Relaxed crystal structures

In4Sn3O12 (P-1), relaxed in HSE06:
{"group": "P-1", "cell": {"a": 6.156, "b": 6.266, "c": 12.498, "alpha": 99.42, "beta": 99.59, "gamma": 99.23}, "sites": [["In", "2i", 0.1041, 0.1343, 0.4072], ["In", "2i", 0.1842, 0.3939, 0.6839], ["In", "2i", 0.2033, 0.3967, 0.1862], ["In", "2i", 0.3624, 0.6836, 0.9489], ["Sn", "2i", 0.1009, 0.1418, 0.9094], ["Sn", "2i", 0.359, 0.675, 0.4489], ["Sn", "2i", 0.4942, 0.9945, 0.7472], ["O", "2i", 0.0746, 0.4127, 0.8418], ["O", "2i", 0.0884, 0.8376, 0.9632], ["O", "2i", 0.0911, 0.8182, 0.4601], ["O", "2i", 0.0959, 0.4224, 0.3426], ["O", "2i", 0.1816, 0.0457, 0.1989], ["O", "2i", 0.1827, 0.0565, 0.7021], ["O", "2i", 0.3104, 0.4085, 0.0378], ["O", "2i", 0.3301, 0.4274, 0.5439], ["O", "2i", 0.4054, 0.7015, 0.2903], ["O", "2i", 0.415, 0.6834, 0.7801], ["O", "2i", 0.4292, 0.1037, 0.9022], ["O", "2i", 0.4534, 0.114, 0.4108]]}

BaY2Te4 (Pnma), relaxed in HSE06:
{"group": "Pnma", "cell": {"a": 13.749, "b": 4.471, "c": 16.239}, "sites": [["Ba", "4c", 0.2388, 0.25, 0.1688], ["Y", "4c", 0.059, 0.25, 0.3901], ["Y", "4c", 0.0819, 0.25, 0.9034], ["Te", "4c", 0.0906, 0.25, 0.576], ["Te", "4c", 0.2958, 0.25, 0.838], ["Te", "4c", 0.3734, 0.25, 0.5291], ["Te", "4c", 0.4721, 0.25, 0.2843]]}

PdRhO2 (R-3m), relaxed in HSE06:
{"group": "R-3m", "cell": {"a": 3.036, "c": 17.882}, "sites": [["Pd", "3a", 0, 0, 0], ["Rh", "3b", 0, 0, 0.5], ["O", "6c", 0, 0, 0.1109]]}

BaSbTe3 (P212121), relaxed in HSE06:
{"group": "P2_12_12_1", "cell": {"a": 4.747, "b": 17.155, "c": 18.04}, "sites": [["Ba", "4a", 0.2312, 0.1061, 0.4076], ["Ba", "4a", 0.2417, 0.9641, 0.1695], ["Sb", "4a", 0.2196, 0.2854, 0.8011], ["Sb", "4a", 0.2119, 0.374, 0.0253], ["Te", "4a", 0.1568, 0.7118, 0.8055], ["Te", "4a", 0.2009, 0.2362, 0.566], ["Te", "4a", 0.2005, 0.8251, 0.5932], ["Te", "4a", 0.2255, 0.8999, 0.3716], ["Te", "4a", 0.237, 0.4326, 0.729], ["Te", "4a", 0.2458, 0.4714, 0.4715]]}

CaNb2O4 (Pbcm), relaxed in HSE06:
{"group": "Pbcm", "cell": {"a": 5.821, "b": 5.065, "c": 11.84}, "sites": [["Ca", "4c", 0.1881, 0.25, 0], ["Nb", "4d", 0.127, 0.6013, 0.25], ["Nb", "4d", 0.6246, 0.5974, 0.25], ["O", "8e", 0.1182, 0.9338, 0.1379], ["O", "8e", 0.6228, 0.9317, 0.1433]]}

Sr3Ag2O5 (Immm), relaxed in HSE06:
{"group": "Immm", "cell": {"a": 3.439, "b": 4.169, "c": 21.407}, "sites": [["Ag", "4i", 0, 0, 0.4014], ["Sr", "2a", 0, 0, 0], ["Sr", "4i", 0, 0, 0.1882], ["O", "2c", 0.5, 0.5, 0], ["O", "4i", 0, 0, 0.3024], ["O", "4j", 0.5, 0, 0.0971]]}

Sr3Ag2O6 (I4/mmm), relaxed in HSE06:
{"group": "I4/mmm", "cell": {"a": 4.114, "c": 19.612}, "sites": [["Sr", "2a", 0, 0, 0], ["Sr", "4e", 0, 0, 0.1757], ["Ag", "4e", 0, 0, 0.4108], ["O", "8g", 0, 0.5, 0.0856], ["O", "4e", 0, 0, 0.2982]]}

Sr3Ag2O5 (I-4m2), relaxed in HSE06:
{"group": "I-4m2", "cell": {"a": 4.161, "c": 19.192}, "sites": [["Sr", "2a", 0, 0, 0], ["Sr", "4e", 0, 0, 0.1771], ["Ag", "4e", 0, 0, 0.4105], ["O", "4f", 0, 0.5, 0.0785], ["O", "4f", 0, 0.5, 0.8992], ["O", "2c", 0, 0.5, 0.25]]}
